Relaxed structures from a DFT study of NO adsorbed on Si(111), with one CH3 on each top Si atom

They can include metastable forms and reference structures, such as a clean host or a free molecule. Learned potentials proposed many of the starting structures, and made any amorphous part.

A slab (C9H36NOSi54, net moment 1 μB), relaxed in r2SCAN+rVV10 with the first 27 atoms held:
101
Lattice="11.531 0 0 -5.7655 9.9862 0 0 0 28" pbc="T T F"
H 1.919 1.111 5
H 5.762 1.111 5
H 9.606 1.111 5
H -0.003 4.44 5
H 3.841 4.44 5
H 7.684 4.44 5
H -1.925 7.769 5
H 1.919 7.769 5
H 5.762 7.769 5
Si 1.922 1.11 6.495
Si 5.766 1.11 6.495
Si 9.609 1.11 6.495
Si 0 4.438 6.495
Si 3.844 4.438 6.495
Si 7.687 4.438 6.495
Si -1.922 7.767 6.495
Si 1.922 7.767 6.495
Si 5.766 7.767 6.495
Si 0 0 7.28
Si 3.844 0 7.28
Si 7.687 0 7.28
Si -1.922 3.329 7.28
Si 1.922 3.329 7.28
Si 5.766 3.329 7.28
Si -3.844 6.657 7.28
Si 0 6.657 7.28
Si 3.844 6.657 7.28
Si -0.001 0 9.629
Si 3.843 0 9.629
Si 7.687 0 9.629
Si -1.922 3.329 9.629
Si 1.921 3.329 9.629
Si 5.765 3.329 9.628
Si -3.844 6.658 9.629
Si 0 6.658 9.629
Si 3.843 6.657 9.629
Si 0 2.219 10.414
Si 3.844 2.219 10.414
Si 7.687 2.219 10.413
Si -1.921 5.548 10.413
Si 1.922 5.548 10.415
Si 5.766 5.548 10.414
Si -3.843 8.877 10.414
Si 0 8.876 10.414
Si 3.844 8.876 10.414
Si 0.001 2.219 12.764
Si 3.843 2.219 12.764
Si 7.687 2.218 12.762
Si -1.921 5.548 12.763
Si 1.922 5.548 12.765
Si 5.764 5.548 12.764
Si -3.844 8.876 12.764
Si 0 8.876 12.764
Si 3.843 8.876 12.764
Si 7.688 4.438 13.549
Si 1.923 1.109 13.555
Si 5.765 1.108 13.554
Si 9.611 1.11 13.553
Si 0.001 4.438 13.556
Si 3.844 4.437 13.557
Si -1.921 7.766 13.555
Si 1.922 7.767 13.556
Si 5.766 7.767 13.555
C 1.923 1.109 15.461
C 5.759 1.113 15.459
C 9.605 1.111 15.459
C 0.002 4.438 15.462
C 3.846 4.442 15.462
C 7.696 4.429 15.456
C -1.921 7.764 15.461
C 1.922 7.772 15.462
C 5.766 7.767 15.461
H 4.748 0.977 15.846
H 8.589 0.995 15.841
H 6.14 2.059 15.847
H 8.318 3.612 15.826
H 4.248 5.38 15.849
H -1.314 6.945 15.85
H 2.527 0.287 15.851
H 6.383 0.312 15.858
H 10.208 0.292 15.855
H 0.911 0.997 15.852
H 2.334 2.042 15.852
H 10.008 2.046 15.853
H 0.607 3.617 15.851
H 4.458 3.628 15.857
H -1.01 4.325 15.854
H 2.835 4.323 15.855
H 6.689 4.294 15.853
H 0.412 5.372 15.852
H 8.094 5.363 15.856
H 6.368 6.945 15.852
H 2.526 6.952 15.856
H -2.933 7.648 15.852
H 0.908 7.659 15.852
H 4.753 7.657 15.852
H -1.514 8.698 15.853
H 2.329 8.707 15.851
H 6.178 8.7 15.852
O 7.837 1.82 18.384
N 7.256 2.809 18.351

A slab (C9H36NOSi54, net moment 1 μB), relaxed in r2SCAN+rVV10 with the first 27 atoms held:
101
Lattice="11.531 0 0 -5.7655 9.9862 0 0 0 28" pbc="T T F"
H 1.919 1.111 5
H 5.762 1.111 5
H 9.606 1.111 5
H -0.003 4.44 5
H 3.841 4.44 5
H 7.684 4.44 5
H -1.925 7.769 5
H 1.919 7.769 5
H 5.762 7.769 5
Si 1.922 1.11 6.495
Si 5.766 1.11 6.495
Si 9.609 1.11 6.495
Si 0 4.438 6.495
Si 3.844 4.438 6.495
Si 7.687 4.438 6.495
Si -1.922 7.767 6.495
Si 1.922 7.767 6.495
Si 5.766 7.767 6.495
Si 0 0 7.28
Si 3.844 0 7.28
Si 7.687 0 7.28
Si -1.922 3.329 7.28
Si 1.922 3.329 7.28
Si 5.766 3.329 7.28
Si -3.844 6.657 7.28
Si 0 6.657 7.28
Si 3.844 6.657 7.28
Si -0.001 0.001 9.629
Si 3.843 0 9.628
Si 7.687 0.001 9.629
Si -1.923 3.329 9.629
Si 1.921 3.329 9.629
Si 5.765 3.329 9.629
Si -3.843 6.658 9.628
Si 0 6.658 9.629
Si 3.843 6.658 9.629
Si -0.001 2.22 10.414
Si 3.843 2.219 10.413
Si 7.687 2.219 10.415
Si -1.921 5.548 10.415
Si 1.922 5.548 10.414
Si 5.766 5.548 10.413
Si -3.844 8.876 10.414
Si 0 8.877 10.415
Si 3.844 8.877 10.414
Si -0.001 2.219 12.764
Si 3.842 2.218 12.762
Si 7.687 2.219 12.765
Si -1.921 5.547 12.765
Si 1.92 5.548 12.764
Si 5.767 5.548 12.762
Si -3.844 8.874 12.763
Si -0.001 8.877 12.765
Si 3.843 8.876 12.764
Si 3.844 4.439 13.547
Si 1.921 1.107 13.552
Si 5.765 1.11 13.555
Si 9.609 1.109 13.555
Si 0.001 4.436 13.558
Si 7.689 4.438 13.555
Si -1.922 7.766 13.556
Si 1.922 7.767 13.556
Si 5.765 7.766 13.555
C 1.918 1.113 15.456
C 5.762 1.111 15.461
C 9.611 1.11 15.461
C 0.005 4.441 15.464
C 3.855 4.431 15.454
C 7.693 4.439 15.462
C -1.922 7.77 15.462
C 1.923 7.768 15.462
C 5.767 7.764 15.461
H 0.908 0.975 15.846
H 4.749 0.994 15.848
H 2.296 2.062 15.841
H 4.485 3.621 15.824
H 0.41 5.378 15.85
H 8.103 5.373 15.85
H 6.372 6.943 15.85
H 2.545 0.315 15.856
H 6.368 0.294 15.855
H 10.213 0.288 15.852
H 8.598 1 15.853
H 6.166 2.047 15.853
H 10.023 2.043 15.851
H 0.615 3.626 15.858
H 8.298 3.619 15.851
H -1.006 4.324 15.857
H 2.849 4.288 15.851
H 6.681 4.328 15.856
H 4.245 5.37 15.852
H 2.526 6.947 15.853
H -1.316 6.952 15.855
H -2.935 7.656 15.852
H 0.91 7.657 15.853
H 4.754 7.65 15.852
H -1.517 8.706 15.851
H 2.333 8.701 15.851
H 6.176 8.697 15.852
N 3.227 3.001 18.32
O 3.871 2.053 18.367

A slab (C9H36NOSi54, net moment 1 μB), relaxed in r2SCAN+rVV10 with the first 27 atoms held:
101
Lattice="11.531 0 0 -5.7655 9.9862 0 0 0 28" pbc="T T F"
H 1.919 1.111 5
H 5.762 1.111 5
H 9.606 1.111 5
H -0.003 4.44 5
H 3.841 4.44 5
H 7.684 4.44 5
H -1.925 7.769 5
H 1.919 7.769 5
H 5.762 7.769 5
Si 1.922 1.11 6.495
Si 5.766 1.11 6.495
Si 9.609 1.11 6.495
Si 0 4.438 6.495
Si 3.844 4.438 6.495
Si 7.687 4.438 6.495
Si -1.922 7.767 6.495
Si 1.922 7.767 6.495
Si 5.766 7.767 6.495
Si 0 0 7.28
Si 3.844 0 7.28
Si 7.687 0 7.28
Si -1.922 3.329 7.28
Si 1.922 3.329 7.28
Si 5.766 3.329 7.28
Si -3.844 6.657 7.28
Si 0 6.657 7.28
Si 3.844 6.657 7.28
Si 3.819 0.026 9.622
Si 11.521 0 9.636
Si 1.938 3.343 9.64
Si 5.778 3.313 9.634
Si 9.614 3.316 9.627
Si -0.025 6.653 9.597
Si 3.849 6.66 9.644
Si 7.676 6.654 9.627
Si 1.92 9.969 9.636
Si 0.021 2.227 10.406
Si 7.701 2.197 10.42
Si -1.938 5.534 10.4
Si 5.768 5.527 10.427
Si 1.905 5.578 10.395
Si -3.849 8.876 10.409
Si -0.037 8.874 10.35
Si 3.859 2.231 10.458
Si 3.842 8.869 10.459
Si 0.105 2.275 12.746
Si -2.011 5.493 12.743
Si 1.532 5.819 12.7
Si -0.083 8.636 12.665
Si 7.752 2.105 12.767
Si 3.973 2.17 12.819
Si 5.862 5.516 12.776
Si -3.829 8.911 12.754
Si 4.064 8.947 12.813
N 1.134 7.454 13.147
Si -0.099 4.447 13.54
Si -2.01 7.709 13.538
Si 5.907 0.864 13.566
Si 1.999 1.136 13.569
Si 9.771 1.164 13.554
Si 7.699 4.32 13.559
O 2.844 5.445 13.616
Si 5.886 7.728 13.586
Si 4.1 4.379 13.763
Si 2.231 8.406 14.074
C 0.084 4.51 15.437
C -1.838 7.757 15.432
C 5.842 0.963 15.473
C 1.967 1.103 15.473
C 9.745 1.147 15.462
C 7.814 4.363 15.459
C 5.931 7.704 15.485
C 4.227 4.231 15.637
H 0.568 5.442 15.736
H 10.349 0.323 15.848
H 4.814 1.015 15.835
H 8.728 1.02 15.838
H 6.365 1.857 15.817
H 8.476 3.571 15.81
H 0.711 3.684 15.78
H 8.226 5.316 15.797
H 6.618 6.932 15.835
H -1.095 7.028 15.757
H -1.509 8.743 15.761
H 6.326 0.101 15.936
H 2.559 0.269 15.854
H 0.95 0.993 15.85
H 2.381 2.024 15.886
H 10.149 2.076 15.869
H 6.843 4.225 15.934
H -0.876 4.443 15.949
H 2.744 6.83 15.92
H -2.779 7.532 15.935
H 4.947 7.482 15.897
C 2.341 7.845 15.865
H 6.264 8.662 15.888
H 4.814 3.382 15.983
H 3.209 4.119 16.022
H 4.641 5.143 16.073
H 1.33 7.825 16.283
H 2.95 8.508 16.479

A slab (C9H36NOSi54, net moment 1 μB), relaxed in r2SCAN+rVV10 with the first 27 atoms held:
101
Lattice="11.531 0 0 -5.7655 9.9862 0 0 0 28" pbc="T T F"
H 1.919 1.111 5
H 5.762 1.111 5
H 9.606 1.111 5
H -0.003 4.44 5
H 3.841 4.44 5
H 7.684 4.44 5
H -1.925 7.769 5
H 1.919 7.769 5
H 5.762 7.769 5
Si 1.922 1.11 6.495
Si 5.766 1.11 6.495
Si 9.609 1.11 6.495
Si 0 4.438 6.495
Si 3.844 4.438 6.495
Si 7.687 4.438 6.495
Si -1.922 7.767 6.495
Si 1.922 7.767 6.495
Si 5.766 7.767 6.495
Si 0 0 7.28
Si 3.844 0 7.28
Si 7.687 0 7.28
Si -1.922 3.329 7.28
Si 1.922 3.329 7.28
Si 5.766 3.329 7.28
Si -3.844 6.657 7.28
Si 0 6.657 7.28
Si 3.844 6.657 7.28
Si -0.001 0 9.628
Si 3.843 0 9.629
Si 7.687 0.001 9.629
Si -1.922 3.329 9.628
Si 1.921 3.329 9.629
Si 5.765 3.329 9.629
Si -3.844 6.658 9.628
Si 0 6.658 9.628
Si 3.844 6.658 9.629
Si 0 2.219 10.413
Si 3.844 2.219 10.414
Si 7.688 2.219 10.414
Si -1.922 5.548 10.413
Si 1.922 5.548 10.414
Si 5.766 5.548 10.415
Si -3.844 8.877 10.413
Si 0.001 8.877 10.413
Si 3.843 8.876 10.415
Si -0.001 2.218 12.763
Si 3.844 2.219 12.764
Si 7.687 2.219 12.764
Si -1.923 5.548 12.762
Si 1.922 5.547 12.763
Si 5.766 5.547 12.765
Si -3.846 8.877 12.762
Si 0 8.877 12.763
Si 3.842 8.875 12.765
Si -1.923 7.768 13.55
Si 1.922 1.109 13.553
Si 5.766 1.109 13.554
Si 9.609 1.109 13.555
Si 0 4.437 13.551
Si 3.844 4.437 13.555
Si 7.689 4.438 13.557
Si 1.921 7.766 13.556
Si 5.766 7.766 13.555
C 1.924 1.11 15.46
C 5.767 1.11 15.461
C 9.612 1.111 15.461
C 0.002 4.441 15.457
C 3.845 4.439 15.461
C 7.693 4.438 15.462
C -1.913 7.764 15.455
C 1.923 7.766 15.463
C 5.771 7.767 15.461
H 2.53 0.29 15.849
H 2.332 2.044 15.849
H 10.017 2.047 15.849
H 0.601 3.617 15.85
H -1.012 4.338 15.848
H 0.417 5.374 15.843
H -1.297 6.948 15.833
H 6.379 6.948 15.85
H -1.511 8.7 15.848
H 6.179 8.702 15.849
H 6.373 0.29 15.851
H 10.22 0.293 15.851
H 0.911 0.995 15.851
H 4.755 0.996 15.852
H 8.6 0.995 15.853
H 6.175 2.044 15.85
H 4.452 3.62 15.851
H 8.294 3.615 15.852
H 2.833 4.323 15.852
H 6.68 4.329 15.855
H 4.251 5.374 15.85
H 8.108 5.367 15.855
H 2.533 6.949 15.852
H -2.921 7.635 15.853
H 0.912 7.647 15.857
H 4.76 7.652 15.855
H 2.328 8.702 15.852
N -1.499 5.673 18.395
O -0.525 6.276 18.451

A slab (C9H36Si54), relaxed in r2SCAN+rVV10 with the first 27 atoms held:
99
Lattice="11.531 0 0 -5.7655 9.9862 0 0 0 28" pbc="T T F"
H 1.919 1.111 5
H 5.762 1.111 5
H 9.606 1.111 5
H -0.003 4.44 5
H 3.841 4.44 5
H 7.684 4.44 5
H -1.925 7.769 5
H 1.919 7.769 5
H 5.762 7.769 5
Si 1.922 1.11 6.495
Si 5.766 1.11 6.495
Si 9.609 1.11 6.495
Si 0 4.438 6.495
Si 3.844 4.438 6.495
Si 7.687 4.438 6.495
Si -1.922 7.767 6.495
Si 1.922 7.767 6.495
Si 5.766 7.767 6.495
Si 0 0 7.28
Si 3.844 0 7.28
Si 7.687 0 7.28
Si -1.922 3.329 7.28
Si 1.922 3.329 7.28
Si 5.766 3.329 7.28
Si -3.844 6.657 7.28
Si 0 6.657 7.28
Si 3.844 6.657 7.28
Si 0 0.004 9.629
Si 3.843 0.004 9.629
Si 7.687 0.004 9.629
Si -1.922 3.333 9.629
Si 1.922 3.333 9.629
Si 5.765 3.333 9.629
Si -3.844 6.662 9.629
Si 0 6.662 9.629
Si 3.843 6.661 9.629
Si 0 2.223 10.414
Si 3.844 2.223 10.414
Si 7.688 2.224 10.414
Si -1.921 5.552 10.414
Si 1.922 5.552 10.414
Si 5.766 5.552 10.414
Si -3.843 8.881 10.414
Si 0 8.881 10.414
Si 3.844 8.881 10.414
Si 0 2.226 12.763
Si 3.844 2.226 12.764
Si 7.688 2.225 12.764
Si -1.922 5.554 12.764
Si 1.922 5.554 12.764
Si 5.766 5.554 12.764
Si -3.843 8.883 12.764
Si 0 8.883 12.764
Si 3.844 8.883 12.764
Si 1.923 1.117 13.554
Si 5.766 1.116 13.555
Si 9.61 1.117 13.554
Si 0.001 4.445 13.554
Si 3.844 4.446 13.554
Si 7.688 4.445 13.554
Si -1.921 7.774 13.554
Si 1.923 7.774 13.554
Si 5.767 7.774 13.554
C 1.926 1.128 15.46
C 5.769 1.129 15.461
C 9.613 1.127 15.46
C 0.005 4.455 15.46
C 3.848 4.458 15.46
C 7.692 4.459 15.46
C -1.918 7.786 15.46
C 1.924 7.784 15.46
C 5.769 7.787 15.46
H 2.332 2.067 15.84
H 6.181 2.066 15.841
H 10.022 2.064 15.842
H 0.416 5.391 15.842
H 4.257 5.396 15.84
H 8.1 5.398 15.839
H -1.505 8.722 15.84
H 2.322 8.726 15.841
H 6.177 8.725 15.84
H 2.535 0.313 15.856
H 6.372 0.311 15.859
H 10.218 0.311 15.857
H 0.915 1.015 15.854
H 4.757 1.023 15.855
H 8.601 1.018 15.854
H 0.611 3.638 15.855
H 4.455 3.642 15.856
H 8.301 3.645 15.858
H -1.006 4.345 15.855
H 2.837 4.347 15.855
H 6.681 4.348 15.855
H -1.315 6.968 15.857
H 2.539 6.974 15.857
H 6.376 6.971 15.858
H -2.93 7.681 15.855
H 0.912 7.663 15.852
H 4.757 7.676 15.854
